Relaxed structures from a DFT study of the Ga vacancy at the threading screw (c-type) dislocation in GaN (P63mc)

They can include metastable forms and reference structures, such as a clean host or a free molecule. Learned potentials proposed many of the starting structures, and made any amorphous part.

The defect in the dipole's cell (Ga335N336, net moment 1 μB), relaxed in r2SCAN:
671
Lattice="17.5781 -19.2567 2.5678 20.6375 19.2567 -2.5087 0 0 10.3674" pbc="T T T"
N 15.375 13.295 -1.363
N 16.968 10.53 -1.327
N 23.313 10.557 -1.305
N 24.884 13.334 -1.29
N 20.138 10.55 -1.238
N 18.531 13.316 -1.168
N 21.708 13.326 -1.151
N 23.269 16.099 -0.98
Ga 13.758 8.689 -0.911
Ga 26.527 8.73 -0.9
N 20.086 16.09 -0.924
Ga 15.347 11.447 -0.783
Ga 15.36 5.941 -0.662
Ga 24.963 5.954 -0.703
Ga 16.951 8.697 -0.68
Ga 23.343 8.716 -0.677
Ga 24.921 11.48 -0.735
Ga 20.147 8.711 -0.601
Ga 18.534 11.459 -0.607
Ga 21.729 11.468 -0.594
Ga 18.564 5.954 -0.519
Ga 21.764 5.961 -0.531
Ga 16.919 14.211 -0.542
Ga 23.307 14.226 -0.503
Ga 23.397 3.211 -0.386
Ga 20.111 14.216 -0.443
Ga 16.981 3.205 -0.34
Ga 20.188 3.211 -0.302
N 4.23 3.235 -0.241
Ga 18.486 16.96 -0.209
Ga 21.677 16.968 -0.209
Ga 12.205 0.462 0.014
Ga 15.409 0.465 -0.019
Ga 18.615 0.465 -0.017
Ga 21.835 0.47 -0.028
N 32.784 3.232 0.034
N 7.486 3.223 0.063
N 9.259 0.386 0.235
Ga 2.61 2.286 0.244
Ga 23.434 -2.265 0.348
Ga 5.814 2.284 0.359
Ga 34.415 2.263 0.42
N 28.303 -3.21 0.533
Ga 13.835 -2.278 0.474
N 9.052 5.941 0.505
N 31.232 5.991 0.474
Ga 26.648 -2.247 0.575
N 29.583 3.273 0.631
Ga 31.222 2.274 0.692
N 10.623 8.694 0.701
N 29.656 8.747 0.728
Ga 25.004 -5.015 0.774
N 8.943 -3.136 0.774
N 10.741 3.207 0.807
N 7.423 -5.915 0.917
Ga 12.246 -5.014 0.903
Ga 10.633 -2.238 0.934
Ga 9.048 2.383 0.872
Ga 7.39 5.026 0.876
Ga 32.862 5.03 0.861
N 28.068 5.987 0.91
N 12.229 5.936 0.972
N 13.8 8.689 1.046
Ga 10.65 -7.759 1.137
Ga 26.572 -7.793 1.085
N 26.486 8.742 1.056
Ga 28.162 -5.027 1.209
N 31.383 -3.178 1.197
Ga 8.987 7.771 1.153
N 15.391 11.438 1.172
N 24.894 11.503 1.221
N 5.799 -3.156 1.318
N 26.546 3.15 1.285
Ga 29.712 5.057 1.311
N 15.386 5.913 1.295
N 24.929 5.944 1.253
N 16.973 8.683 1.275
N 23.324 8.718 1.278
N 18.551 11.467 1.348
Ga 9.058 -4.975 1.359
N 13.814 3.132 1.432
Ga 10.587 5.018 1.391
N 18.572 5.927 1.436
N 21.755 5.939 1.424
N 20.148 8.704 1.353
N 21.723 11.482 1.361
N 16.96 14.233 1.414
Ga 7.474 -7.762 1.493
Ga 29.744 -7.804 1.461
N 28.405 0.311 1.52
Ga 12.169 7.778 1.541
Ga 28.115 7.818 1.533
N 20.122 14.242 1.512
N 23.294 14.258 1.452
N 34.49 -3.164 1.563
Ga 29.752 -2.242 1.562
N 16.996 3.159 1.618
N 23.376 3.169 1.571
Ga 31.325 -5.044 1.714
N 7.153 -0.363 1.667
Ga 28.181 2.246 1.722
N 20.187 3.17 1.654
Ga 13.759 10.527 1.661
Ga 26.518 10.575 1.709
N 18.513 16.999 1.747
N 21.685 17.005 1.747
Ga 5.865 -5.024 1.784
N 4.141 -0.386 1.815
Ga 26.557 5.035 1.772
Ga 15.356 7.776 1.841
Ga 24.942 7.802 1.829
Ga 7.384 -2.246 1.89
N 0.986 -0.404 1.871
N 32.818 -0.374 1.927
N 15.433 0.392 1.937
N 18.62 0.413 1.94
N 21.822 0.414 1.93
N 25.042 0.391 1.864
Ga 13.763 5.022 1.864
Ga 16.951 10.523 1.903
Ga 23.332 10.558 1.923
Ga 15.359 13.252 1.871
Ga 24.917 13.325 1.937
N 36.014 -0.405 1.953
N 12.26 0.289 1.97
Ga 12.239 2.218 2.049
Ga 18.555 7.785 1.993
Ga 21.75 7.798 1.989
Ga 20.138 10.546 1.991
N 29.555 -0.326 2.128
Ga 16.967 5.035 2.087
Ga 20.168 5.043 2.143
Ga 23.365 5.046 2.052
Ga 18.527 13.291 2.061
Ga 21.719 13.305 2.077
Ga 4.229 -2.276 2.194
N 20.23 -2.33 2.239
Ga 32.877 -2.296 2.207
Ga 24.986 2.293 2.212
N 2.6 2.351 2.2
Ga 23.299 16.063 2.246
N 15.362 -16.036 2.331
N 18.583 -16.029 2.266
N 17.032 -2.336 2.266
N 23.437 -2.334 2.306
Ga 8.8 0.345 2.313
Ga 15.399 2.285 2.306
N 5.793 2.38 2.309
Ga 20.098 16.048 2.304
N 13.846 -2.358 2.427
Ga 18.591 2.295 2.376
Ga 21.789 2.299 2.357
N 34.414 2.336 2.382
N 16.988 -13.293 2.512
N 20.201 -13.29 2.517
N 18.623 -5.07 2.474
N 21.823 -5.067 2.519
N 18.605 -10.551 2.608
N 17.014 -7.81 2.626
N 20.216 -7.809 2.612
N 15.426 -5.075 2.577
N 26.669 -2.359 2.563
Ga 2.573 0.461 2.601
Ga 5.7 0.474 2.59
N 13.781 -13.285 2.662
N 23.419 -13.296 2.696
N 21.813 -10.551 2.685
N 15.401 -10.549 2.685
N 25.022 -5.059 2.729
Ga 13.858 -0.456 2.745
Ga 17.029 -0.452 2.684
Ga 26.604 -0.454 2.654
Ga 20.218 -0.448 2.673
Ga 23.416 -0.444 2.672
Ga 34.431 0.435 2.734
Ga 31.333 0.535 2.745
Ga 37.614 0.451 2.689
N 31.209 2.409 2.683
Ga 16.983 -16.977 2.823
N 13.816 -7.807 2.792
N 23.418 -7.806 2.752
N 8.961 2.272 2.829
N 7.419 5.057 2.83
N 32.838 5.076 2.819
N 25.016 -10.56 2.919
N 12.202 -10.523 2.909
N 12.234 -5.083 2.856
N 10.68 -2.417 2.894
N 26.606 -7.81 3.042
Ga 18.632 -3.2 2.962
Ga 21.823 -3.193 2.99
Ga 4.188 3.209 2.984
Ga 15.402 -14.23 3.138
Ga 18.594 -14.225 3.069
N 10.609 -7.759 3.094
Ga 15.455 -3.205 3.058
Ga 10.719 -0.53 3.102
N 9.033 7.761 3.111
Ga 21.784 -14.225 3.153
Ga 17.011 -11.472 3.24
Ga 20.198 -11.469 3.242
Ga 17.035 -5.958 3.196
Ga 20.218 -5.952 3.171
N 28.207 -5.084 3.165
Ga 25.019 -3.174 3.158
Ga 15.432 -8.715 3.339
Ga 18.616 -8.713 3.253
Ga 21.8 -8.71 3.32
Ga 23.401 -5.946 3.3
N 9.005 -4.983 3.321
Ga 7.371 3.176 3.275
Ga 32.857 3.202 3.259
N 29.64 5.04 3.271
Ga 13.825 -11.464 3.39
Ga 23.383 -11.474 3.405
N 29.789 -7.811 3.419
Ga 13.857 -5.965 3.378
Ga 12.305 -3.232 3.359
N 10.63 4.968 3.353
Ga 24.977 -8.72 3.54
N 7.429 -7.744 3.45
N 29.927 -2.506 3.527
N 12.209 7.748 3.499
N 28.071 7.804 3.49
Ga 12.24 -8.691 3.567
Ga 26.561 -5.966 3.615
N 13.79 10.526 3.617
Ga 10.652 -11.447 3.678
Ga 10.654 -5.922 3.722
N 31.409 -5.091 3.669
N 5.833 -4.973 3.743
Ga 28.188 -3.263 3.725
N 28.003 2.22 3.707
N 26.484 5.026 3.733
Ga 8.98 5.92 3.729
Ga 31.29 5.96 3.701
N 26.484 10.572 3.665
N 7.417 -2.168 3.849
N 13.806 4.983 3.822
N 15.383 7.761 3.797
N 24.905 7.796 3.786
N 15.358 13.311 3.823
Ga 9.061 -8.68 3.895
Ga 28.153 -8.725 3.879
Ga 29.67 3.206 3.855
N 18.56 7.778 3.947
N 21.733 7.791 3.944
Ga 10.576 8.693 3.928
N 16.961 10.538 3.857
N 20.133 10.555 3.946
N 23.309 10.563 3.878
N 24.882 13.336 3.894
Ga 9.072 -3.157 3.978
N 12.249 2.178 3.994
Ga 10.569 3.135 3.999
N 16.981 5.009 4.042
N 23.326 5.03 4.007
Ga 29.702 8.732 3.956
N 18.523 13.323 4.017
N 21.703 13.33 4.034
Ga 29.749 -5.984 4.063
Ga 7.47 -5.92 4.143
N 20.157 5.022 4.097
Ga 28.116 5.978 4.137
N 32.946 -2.257 4.16
N 4.234 -2.23 4.15
Ga 29.74 -0.767 4.179
N 24.904 2.265 4.17
Ga 12.161 5.926 4.199
N 23.265 16.101 4.204
N 15.398 2.246 4.26
N 18.58 2.262 4.331
N 21.755 2.267 4.312
Ga 13.755 8.695 4.273
Ga 26.523 8.734 4.285
N 20.076 16.095 4.261
Ga 15.34 11.458 4.403
Ga 24.919 11.482 4.449
Ga 31.369 -3.323 4.473
Ga 5.88 -3.169 4.542
N 5.829 0.533 4.524
Ga 26.531 3.241 4.508
Ga 15.356 5.945 4.521
Ga 24.941 5.978 4.481
Ga 16.947 8.702 4.504
Ga 23.336 8.725 4.507
N 16.996 -0.489 4.64
N 20.186 -0.484 4.629
N 23.35 -0.487 4.628
N 26.457 -0.478 4.612
N 2.612 0.499 4.556
N 37.623 0.487 4.647
Ga 20.142 8.716 4.583
Ga 18.528 11.465 4.578
Ga 21.725 11.473 4.591
Ga 16.907 14.222 4.644
N 13.786 -0.504 4.702
N 31.216 0.401 4.729
N 34.417 0.472 4.696
Ga 13.755 3.196 4.653
Ga 18.557 5.959 4.664
Ga 21.751 5.971 4.652
Ga 20.105 14.22 4.742
Ga 23.304 14.228 4.681
N 16.981 -16.919 4.78
Ga 34.488 -3.221 4.79
Ga 27.985 0.595 4.843
Ga 16.972 3.209 4.843
Ga 23.354 3.232 4.797
N 18.613 -3.225 4.918
N 21.819 -3.225 4.946
Ga 7.494 -0.4 4.905
N 4.233 3.236 4.942
Ga 20.169 3.218 4.881
N 18.593 -14.178 5.024
N 15.402 -3.227 5.015
Ga 4.233 -0.446 5.047
Ga 18.469 16.966 4.98
Ga 21.67 16.97 4.976
N 15.391 -14.184 5.094
N 21.793 -14.169 5.107
N 20.22 -5.965 5.126
N 25.027 -3.22 5.116
Ga 1.019 -0.458 5.101
N 10.462 -0.402 5.086
Ga 24.915 0.503 5.11
N 17.001 -11.444 5.195
N 20.206 -11.441 5.196
N 18.612 -8.704 5.207
N 17.012 -5.964 5.151
Ga 32.822 -0.511 5.187
Ga 36.031 -0.473 5.188
Ga 12.202 0.462 5.199
Ga 15.4 0.466 5.165
Ga 18.593 0.467 5.168
Ga 21.772 0.475 5.161
N 7.487 3.224 5.247
N 32.784 3.199 5.219
N 13.8 -11.441 5.346
N 15.405 -8.702 5.294
N 21.818 -8.707 5.275
N 13.799 -5.954 5.335
N 23.428 -5.966 5.258
N 12.17 -3.197 5.323
N 23.41 -11.453 5.359
N 9.258 0.387 5.419
Ga 2.614 2.286 5.428
Ga 18.581 -16.053 5.493
N 12.199 -8.691 5.524
N 25.02 -8.722 5.497
Ga 17.02 -2.282 5.494
Ga 20.211 -2.28 5.467
Ga 23.396 -2.27 5.535
Ga 5.816 2.285 5.543
Ga 15.393 -16.063 5.554
N 10.607 -11.45 5.635
N 26.627 -5.96 5.573
Ga 34.435 2.256 5.605
Ga 17.001 -13.304 5.74
Ga 20.186 -13.299 5.746
N 10.589 -5.923 5.682
Ga 18.619 -5.034 5.704
Ga 21.807 -5.031 5.749
N 28.255 -3.165 5.678
Ga 13.832 -2.279 5.659
N 9.052 5.943 5.689
N 31.236 5.979 5.656
Ga 18.605 -10.545 5.837
N 28.2 -8.733 5.836
Ga 20.208 -7.789 5.841
Ga 15.432 -5.033 5.807
Ga 26.57 -2.261 5.782
N 29.601 3.212 5.811
Ga 13.824 -13.299 5.89
Ga 23.373 -13.306 5.922
Ga 15.421 -10.544 5.915
Ga 21.792 -10.546 5.914
N 9.018 -8.687 5.852
Ga 17.021 -7.789 5.856
Ga 31.254 2.215 5.924
N 10.623 8.698 5.885
N 29.658 8.741 5.912
Ga 13.835 -7.783 6.022
Ga 23.395 -7.789 5.981
N 29.784 -5.955 6.017
Ga 24.986 -5.021 5.959
N 8.942 -3.136 5.958
N 10.741 3.208 5.99
Ga 32.863 5.013 6.046
Ga 24.98 -10.558 6.147
Ga 12.238 -10.533 6.136
N 7.422 -5.915 6.101
Ga 12.244 -5.014 6.087
Ga 10.632 -2.238 6.118
Ga 9.048 2.383 6.056
Ga 7.391 5.027 6.06
N 28.072 5.973 6.091
N 12.228 5.939 6.156
N 13.798 8.695 6.229
N 26.489 8.738 6.24
Ga 10.649 -7.759 6.321
Ga 26.571 -7.785 6.271
Ga 8.988 7.773 6.337
Ga 28.151 -4.985 6.394
N 31.327 -3.141 6.396
N 24.921 5.955 6.438
N 15.386 11.452 6.356
N 24.894 11.503 6.405
Ga 9.057 -4.975 6.543
N 5.797 -3.155 6.502
N 26.517 3.181 6.472
Ga 29.721 5.036 6.476
N 15.385 5.916 6.479
N 16.971 8.689 6.458
N 20.146 8.708 6.537
N 23.321 8.722 6.462
N 18.547 11.475 6.532
N 21.72 11.485 6.545
Ga 29.738 -7.791 6.646
N 13.813 3.133 6.615
Ga 10.587 5.019 6.574
N 18.569 5.93 6.62
N 21.75 5.944 6.608
N 16.95 14.251 6.599
N 23.292 14.259 6.637
Ga 7.473 -7.761 6.677
N 34.466 -3.151 6.749
Ga 12.169 7.781 6.724
Ga 28.119 7.81 6.715
N 20.117 14.247 6.696
N 28.16 0.411 6.784
N 16.993 3.161 6.801
N 20.181 3.173 6.839
N 23.362 3.178 6.756
Ga 13.756 10.535 6.843
Ga 31.304 -5.021 6.913
Ga 29.701 -2.153 6.903
N 7.151 -0.363 6.851
Ga 26.519 10.573 6.893
N 18.497 17.006 6.933
N 21.678 17.007 6.931
Ga 5.864 -5.023 6.968
N 4.138 -0.385 6.999
Ga 28.16 2.34 6.981
Ga 13.762 5.023 7.048
Ga 26.547 5.056 6.97
Ga 15.354 7.779 7.025
Ga 24.939 7.809 7.017
Ga 7.382 -2.246 7.074
N 0.978 -0.403 7.058
N 35.987 -0.399 7.148
N 15.43 0.392 7.122
N 18.613 0.414 7.126
N 21.804 0.417 7.12
N 24.991 0.408 7.069
Ga 16.946 10.531 7.086
Ga 23.33 10.562 7.107
Ga 15.346 13.274 7.05
Ga 24.915 13.325 7.121
N 32.72 -0.349 7.16
N 12.258 0.289 7.154
Ga 12.239 2.219 7.233
Ga 23.359 5.052 7.239
Ga 18.553 7.788 7.177
Ga 21.747 7.802 7.174
Ga 20.135 10.55 7.175
Ga 18.518 13.301 7.244
Ga 16.966 5.037 7.271
Ga 20.165 5.045 7.328
Ga 21.715 13.309 7.261
N 18.588 -16.028 7.449
Ga 4.226 -2.275 7.378
N 17.028 -2.336 7.45
N 20.221 -2.329 7.424
Ga 32.842 -2.273 7.407
N 29.283 -0.243 7.422
Ga 24.971 2.307 7.408
N 2.601 2.351 7.384
Ga 23.294 16.065 7.429
N 15.371 -16.035 7.511
N 23.418 -2.329 7.492
Ga 8.799 0.345 7.497
Ga 15.398 2.286 7.49
Ga 21.783 2.301 7.544
N 5.793 2.38 7.494
Ga 20.086 16.055 7.486
N 13.843 -2.359 7.611
Ga 18.589 2.296 7.561
N 34.421 2.337 7.56
N 16.989 -13.293 7.696
N 20.202 -13.289 7.701
N 18.62 -5.071 7.658
N 21.819 -5.067 7.704
N 26.624 -2.329 7.739
N 13.78 -13.294 7.847
N 18.605 -10.551 7.791
N 17.012 -7.812 7.81
N 20.215 -7.809 7.796
N 15.424 -5.076 7.761
Ga 2.567 0.461 7.785
Ga 5.698 0.474 7.774
N 23.42 -13.295 7.88
N 15.399 -10.551 7.87
N 21.814 -10.55 7.869
N 23.417 -7.805 7.937
N 25.013 -5.053 7.915
Ga 13.857 -0.457 7.929
Ga 17.026 -0.452 7.869
Ga 20.212 -0.448 7.861
Ga 23.406 -0.439 7.869
Ga 26.598 -0.421 7.866
Ga 34.363 0.437 7.925
Ga 37.595 0.451 7.876
N 31.224 2.345 7.885
Ga 16.991 -16.977 8.007
N 13.815 -7.809 7.976
N 12.233 -5.084 8.04
N 8.961 2.271 8.013
N 7.419 5.057 8.014
N 32.838 5.063 8
N 25.017 -10.557 8.103
N 12.202 -10.528 8.092
Ga 18.629 -3.2 8.146
N 10.678 -2.417 8.079
Ga 31.053 0.433 8.099
N 26.605 -7.801 8.226
Ga 15.453 -3.206 8.242
Ga 21.816 -3.192 8.174
Ga 4.188 3.209 8.168
Ga 15.405 -14.232 8.323
Ga 18.596 -14.224 8.254
Ga 21.785 -14.224 8.337
N 10.609 -7.762 8.278
Ga 25.014 -3.167 8.343
Ga 10.718 -0.53 8.286
N 9.034 7.76 8.295
Ga 17.011 -11.473 8.424
Ga 20.198 -11.468 8.426
Ga 18.615 -8.713 8.437
Ga 17.033 -5.959 8.38
Ga 20.216 -5.953 8.356
N 28.196 -5.046 8.352
Ga 32.856 3.177 8.436
N 29.657 5.056 8.433
Ga 15.43 -8.717 8.523
Ga 21.8 -8.71 8.504
Ga 23.399 -5.945 8.485
N 9.005 -4.984 8.505
Ga 12.304 -3.233 8.543
Ga 7.371 3.176 8.459
N 10.632 4.967 8.537
Ga 13.823 -11.469 8.574
Ga 23.384 -11.472 8.588
N 29.786 -7.797 8.603
N 7.429 -7.745 8.634
Ga 13.856 -5.966 8.562
Ga 24.979 -8.716 8.723
N 12.211 7.745 8.682
N 28.075 7.799 8.672
Ga 12.24 -8.694 8.751
Ga 26.564 -5.95 8.793
N 29.879 -2.346 8.775
N 13.796 10.518 8.799
N 26.486 10.568 8.849
Ga 10.653 -11.454 8.861
Ga 10.653 -5.923 8.906
N 31.398 -5.058 8.857
N 5.833 -4.974 8.927
Ga 28.244 -3.204 8.926
N 28.138 2.176 8.921
N 26.515 4.991 8.926
Ga 8.981 5.918 8.912
Ga 31.301 5.967 8.883
N 7.416 -2.168 9.033
Ga 29.726 3.238 9.034
N 13.808 4.981 9.006
N 15.387 7.756 8.981
N 24.913 7.782 8.972
Ga 9.061 -8.684 9.079
Ga 28.153 -8.718 9.062
N 18.565 7.773 9.13
N 21.739 7.784 9.128
Ga 10.577 8.689 9.112
Ga 29.704 8.731 9.139
Ga 29.743 -5.963 9.239
Ga 9.072 -3.157 9.162
N 12.252 2.177 9.179
Ga 10.571 3.134 9.184
N 16.986 5.006 9.226
N 23.342 5.016 9.193
Ga 7.47 -5.921 9.327
N 4.231 -2.23 9.334
N 20.167 5.016 9.282
Ga 28.128 5.973 9.323
N 32.918 -2.219 9.354
N 15.404 2.245 9.445
N 24.964 2.252 9.357
Ga 12.163 5.924 9.383
N 18.594 2.261 9.516
N 21.783 2.264 9.498
Ga 31.297 -3.24 9.609
Ga 5.878 -3.169 9.726
N 2.603 0.498 9.74
N 5.826 0.532 9.708
Ga 26.623 3.172 9.693
N 17.011 -0.487 9.825
N 20.224 -0.479 9.817
N 23.456 -0.474 9.826
N 26.763 -0.44 9.811
Ga 28.635 0.34 9.819
N 37.598 0.487 9.832
Ga 13.76 3.194 9.838
N 13.792 -0.503 9.886
N 34.342 0.483 9.881
N 16.981 -16.919 9.963
Ga 34.459 -3.198 9.973
N 18.624 -3.222 10.103
N 21.843 -3.216 10.132
Ga 7.493 -0.4 10.088
N 30.943 0.501 10.064
N 18.593 -14.178 10.208
N 15.407 -3.225 10.199
Ga 4.228 -0.446 10.23
N 15.393 -14.186 10.279
N 21.794 -14.169 10.291
N 17.015 -5.962 10.335
N 20.227 -5.961 10.311
N 25.077 -3.205 10.309
Ga 1.003 -0.456 10.281
Ga 32.666 -0.457 10.328
N 10.464 -0.401 10.27
Ga 25.105 0.475 10.266
N 17.002 -11.444 10.379
N 20.206 -11.44 10.38
N 18.614 -8.703 10.391
N 23.439 -5.96 10.443
Ga 35.983 -0.462 10.358
N 23.41 -11.453 10.543
N 13.801 -11.444 10.529
N 15.406 -8.702 10.478
N 21.821 -8.704 10.459
N 13.802 -5.953 10.519
N 12.172 -3.196 10.507
Ga 15.392 -16.066 10.739
Ga 18.581 -16.054 10.677
N 12.201 -8.689 10.707
N 25.021 -8.724 10.68
Ga 17.028 -2.281 10.678
Ga 20.227 -2.278 10.651
N 10.613 -11.445 10.817
N 26.634 -5.97 10.754
Ga 17.001 -13.305 10.924
Ga 20.186 -13.298 10.929
N 10.59 -5.923 10.866
Ga 18.624 -5.032 10.887
Ga 21.816 -5.026 10.932
Ga 18.606 -10.545 11.021
N 9.019 -8.687 11.036
N 28.203 -8.738 11.02
Ga 17.023 -7.788 11.04
Ga 20.211 -7.786 11.025
Ga 15.435 -5.031 10.991
Ga 13.822 -13.305 11.072
Ga 23.373 -13.306 11.105
Ga 15.421 -10.545 11.098
Ga 21.793 -10.544 11.097
Ga 13.837 -7.781 11.206
Ga 23.399 -7.786 11.164
N 29.801 -5.973 11.198
Ga 24.98 -10.56 11.33
Ga 12.242 -10.531 11.32
